Relaxed structures from a DFT study of these cases:
- a 2-atom Ru cluster on Si(111), with one CH3 on each top Si atom
- a single Ru adatom on Si(111), with one CH3 on each top Si atom
- a 3-atom Ru cluster on Si(111), with one CH3 on each top Si atom
- a 4-atom Ru cluster on Si(111), with one CH3 on each top Si atom
- a 5-atom Ru cluster on Si(111), with one CH3 on each top Si atom
- a 6-atom Ru cluster on Si(111), with one CH3 on each top Si atom

They can include metastable forms and reference structures, such as a clean host or a free molecule. Learned potentials proposed many of the starting structures, and made any amorphous part.

A slab (C9H36Ru6Si54, net moment 3.9 μB), relaxed in rev-vdW-DF2 with the first 27 atoms held:
105
Lattice="11.531 0 0 -5.7655 9.9861 0 0 0 29.4" pbc="T T F"
H 1.919 1.111 2
H 5.762 1.111 2
H 9.606 1.111 2
H -0.003 4.44 2
H 3.841 4.44 2
H 7.684 4.44 2
H -1.925 7.769 2
H 1.919 7.769 2
H 5.762 7.769 2
Si 1.919 1.111 3.496
Si 5.762 1.111 3.496
Si 9.606 1.111 3.496
Si -0.003 4.44 3.496
Si 3.841 4.44 3.496
Si 7.684 4.44 3.496
Si -1.925 7.769 3.496
Si 1.919 7.769 3.496
Si 5.762 7.769 3.496
Si 3.841 0.002 4.28
Si 7.684 0.002 4.28
Si 11.528 0.002 4.28
Si 1.919 3.33 4.28
Si 5.762 3.33 4.28
Si 9.606 3.33 4.28
Si -0.003 6.659 4.28
Si 3.841 6.659 4.28
Si 7.684 6.659 4.28
Si 3.844 0.004 6.636
Si 7.689 0 6.63
Si 11.524 -0.001 6.63
Si 1.919 3.326 6.636
Si 5.759 3.332 6.636
Si 9.603 3.336 6.641
Si -3.841 6.659 6.641
Si -0.006 6.654 6.641
Si 3.841 6.663 6.63
Si -0.007 2.216 7.415
Si 3.841 2.221 7.431
Si 7.681 2.217 7.415
Si 1.923 5.548 7.415
Si 5.761 5.555 7.416
Si -3.848 8.884 7.414
Si 0.004 8.878 7.415
Si 3.841 8.878 7.427
Si -1.925 5.55 7.464
Si -0.007 2.203 9.768
Si 3.84 2.22 9.79
Si 7.682 2.201 9.767
Si -1.925 5.551 9.846
Si 1.939 5.558 9.767
Si 5.749 5.562 9.769
Si -3.864 8.892 9.765
Si 0.015 8.885 9.767
Si 3.841 8.878 9.783
Si 0.03 4.423 10.538
Si 7.654 4.42 10.54
Si -1.927 7.809 10.538
Si 1.916 1.116 10.586
Si 5.76 1.108 10.587
Si 9.601 1.108 10.586
Si 3.846 4.439 10.585
Si 1.924 7.766 10.585
Si 5.764 7.775 10.585
C 1.877 1.14 12.505
C 5.758 1.068 12.505
C 9.541 1.082 12.497
C 0.156 4.304 12.454
C 7.498 4.348 12.457
C 3.882 4.458 12.504
C 1.967 7.719 12.496
C 5.784 7.829 12.496
C -1.898 7.991 12.45
H 0.966 3.621 12.739
H 6.491 4.018 12.742
H -1.706 9.035 12.726
H 8.528 0.831 12.842
H 8.259 3.633 12.846
H -0.82 3.879 12.807
H 7.666 5.396 12.832
H 2.702 6.976 12.839
H -1.052 7.354 12.823
H 6.073 8.831 12.846
H 6.246 0.158 12.883
H 2.359 0.252 12.937
H 10.227 0.328 12.908
H 4.731 1.084 12.899
H 0.844 1.169 12.879
H 6.289 1.928 12.934
H 2.402 2.023 12.899
H 9.805 2.05 12.949
H 4.387 3.564 12.898
H 2.87 4.48 12.93
H 0.342 5.327 12.864
H 4.418 5.342 12.88
H 6.5 7.116 12.934
H 0.998 7.444 12.939
H 4.793 7.605 12.914
H -2.885 7.661 12.857
H 2.259 8.692 12.916
Ru -0.756 4.833 14.688
Ru 8.429 4.844 14.696
Ru -1.92 6.946 14.692
Ru -0.742 4.872 16.939
Ru 8.433 4.881 16.948
Ru -1.912 6.944 16.922
